Relaxed surfaces of BeSb2Sr2 (Pnma)

Miller indices refer to the conventional cell with roughly a = 7.8 Å, b = 8.5 Å, c = 9.2 Å. A slab's termination, or an adsorbate's site, needn't be the most stable one. Unless it was free, the lattice is the bulk crystal's, which may come from another functional.

A (011) slab (8 Be, 16 Sb and 16 Sr atoms), relaxed in r2SCAN+rVV10:
40
Lattice="7.6616 0 0 0 12.6138 0 0 0 26.5465" pbc="T T F"
Sr 2.268 5.121 7.758
Sr 1.562 11.428 7.758
Sb 3.211 1.784 7.885
Sb 0.62 8.091 7.885
Be 4.279 0.171 9.289
Be 7.213 6.478 9.289
Sr 5.818 3.164 9.411
Sr 5.674 9.47 9.411
Sb 6.786 0.027 9.458
Sb 4.706 6.333 9.458
Sb 0.826 4.862 10.721
Sb 3.005 11.169 10.721
Be 3.366 4.815 10.93
Be 0.465 11.122 10.93
Sr 1.777 1.681 10.976
Sr 2.054 7.988 10.976
Sb 4.411 3.227 12.422
Sb 7.081 9.534 12.422
Sr 5.926 6.291 12.567
Sr 5.567 12.598 12.567
Sr 1.736 4.436 13.979
Sr 2.095 10.743 13.979
Sb 0.58 1.193 14.124
Sb 3.251 7.5 14.124
Sr 5.608 2.74 15.57
Be 4.296 5.912 15.617
Sr 5.884 9.047 15.57
Be 7.196 12.219 15.617
Sb 6.835 5.866 15.825
Sb 4.657 12.173 15.825
Sr 1.987 1.257 17.135
Sb 2.956 4.394 17.088
Sr 1.843 7.564 17.135
Sb 0.875 10.701 17.088
Be 0.449 4.249 17.258
Be 3.382 10.556 17.258
Sb 7.042 2.636 18.662
Sb 4.451 8.943 18.662
Sr 5.393 5.606 18.789
Sr 6.099 11.913 18.789

A (100) slab (8 Be, 16 Sb and 16 Sr atoms), relaxed in r2SCAN+rVV10:
40
Lattice="8.5793 0 0 0 9.2468 0 0 0 31.7333" pbc="T T F"
Be 2.145 3.423 8.222
Sb 2.145 5.574 8.759
Sb 2.145 1.256 9.031
Sr 0.138 8.013 9.937
Sr 4.151 8.013 9.937
Sr 4.349 3.496 10.404
Sr 8.52 3.496 10.404
Sb 6.435 5.956 11.204
Sb 6.435 0.933 11.329
Be 2.145 1.174 11.519
Be 6.435 8.025 12.499
Sb 2.145 8.28 12.609
Sb 2.145 3.3 12.894
Sr 0.091 5.806 13.814
Sr 4.198 5.806 13.814
Sr 4.394 1.146 14.071
Sr 8.475 1.146 14.071
Sb 6.435 7.967 15.066
Sb 6.435 3.659 15.264
Be 2.145 3.432 15.404
Be 6.435 5.814 16.329
Sb 2.145 5.588 16.469
Sb 2.145 1.279 16.668
Sr 0.104 8.101 17.663
Sr 4.185 8.101 17.663
Sr 4.381 3.441 17.919
Sr 8.488 3.441 17.919
Sb 6.435 5.947 18.839
Sb 6.435 0.967 19.124
Be 2.145 1.222 19.234
Be 6.435 8.073 20.214
Sb 2.145 8.314 20.404
Sb 2.145 3.291 20.529
Sr 0.059 5.751 21.33
Sr 4.231 5.751 21.33
Sr 4.428 1.234 21.796
Sr 8.441 1.234 21.796
Sb 6.435 7.991 22.702
Sb 6.435 3.673 22.975
Be 6.435 5.824 23.511

A (101) slab (8 Be, 16 Sb and 16 Sr atoms), relaxed in r2SCAN+rVV10:
40
Lattice="8.5793 0 0 0 12.0084 0 0 0 26.7673" pbc="T T F"
Sb 6.435 0.38 7.742
Sr 4.341 2.761 8.304
Sr 8.528 2.761 8.304
Sb 2.145 5.139 8.848
Sb 6.435 7.885 9.43
Sr 4.374 10.456 9.466
Sr 8.495 10.456 9.466
Be 2.145 7.327 9.61
Be 6.435 0.99 10.092
Sb 2.145 1.12 10.127
Sb 6.435 3.375 10.749
Be 2.145 3.487 10.743
Sr 4.444 6.046 11.27
Sr 8.425 6.046 11.27
Sb 2.145 8.755 11.364
Be 6.435 8.842 11.602
Sb 6.435 11.324 11.999
Sr 4.338 1.785 12.749
Sr 8.531 1.785 12.749
Sb 2.145 4.262 13.101
Sb 6.435 7.323 13.667
Sr 0.048 9.8 14.018
Sr 4.241 9.8 14.018
Sb 2.145 0.261 14.768
Be 2.145 2.743 15.166
Sb 6.435 2.829 15.403
Sr 0.155 5.539 15.497
Sr 4.135 5.539 15.497
Be 6.435 8.097 16.025
Sb 2.145 8.209 16.019
Sb 6.435 10.464 16.64
Be 2.145 10.594 16.675
Be 6.435 4.257 17.158
Sr 0.084 1.128 17.302
Sr 4.205 1.128 17.302
Sb 2.145 3.699 17.337
Sb 6.435 6.445 17.919
Sr 0.052 8.823 18.463
Sr 4.238 8.823 18.463
Sb 2.145 11.204 19.025

A (110) slab (8 Be, 16 Sb and 16 Sr atoms), relaxed in r2SCAN+rVV10:
40
Lattice="9.2468 0 0 0 11.5024 0 0 0 25.167" pbc="T T F"
Sb 5.974 11.281 7.674
Sb 0.975 11.434 7.936
Sr 8.075 8.869 8.116
Sr 3.476 9.344 8.227
Sr 5.575 2.924 8.264
Be 3.475 6.098 8.279
Sb 5.671 6.32 8.527
Be 8.017 0.604 8.572
Sr 1.279 3.078 8.67
Sb 1.271 6.557 8.808
Sb 7.925 2.407 10.522
Be 1.177 8.276 10.705
Sb 3.643 2.466 10.854
Sr 8.097 5.719 11.012
Sr 5.814 11.306 11.003
Sr 1.079 0.091 11.232
Sr 3.435 5.747 11.407
Sb 8.272 8.948 11.534
Be 5.826 3.226 11.606
Sb 3.313 9.118 11.68
Sb 5.933 4.895 13.487
Sb 0.975 5.066 13.633
Be 3.421 10.788 13.561
Sr 5.812 8.267 13.76
Sr 8.167 2.421 13.935
Sr 3.432 2.708 14.164
Sr 1.15 8.295 14.155
Sb 5.604 0.046 14.314
Be 8.07 5.738 14.462
Sb 1.322 0.104 14.645
Sb 7.976 7.456 16.359
Sr 7.968 10.936 16.497
Be 1.23 1.907 16.595
Sb 3.576 7.694 16.64
Sr 5.771 4.669 16.94
Be 5.771 7.916 16.888
Sr 3.672 11.09 16.903
Sr 1.172 5.145 17.051
Sb 8.272 2.58 17.231
Sb 3.273 2.733 17.493
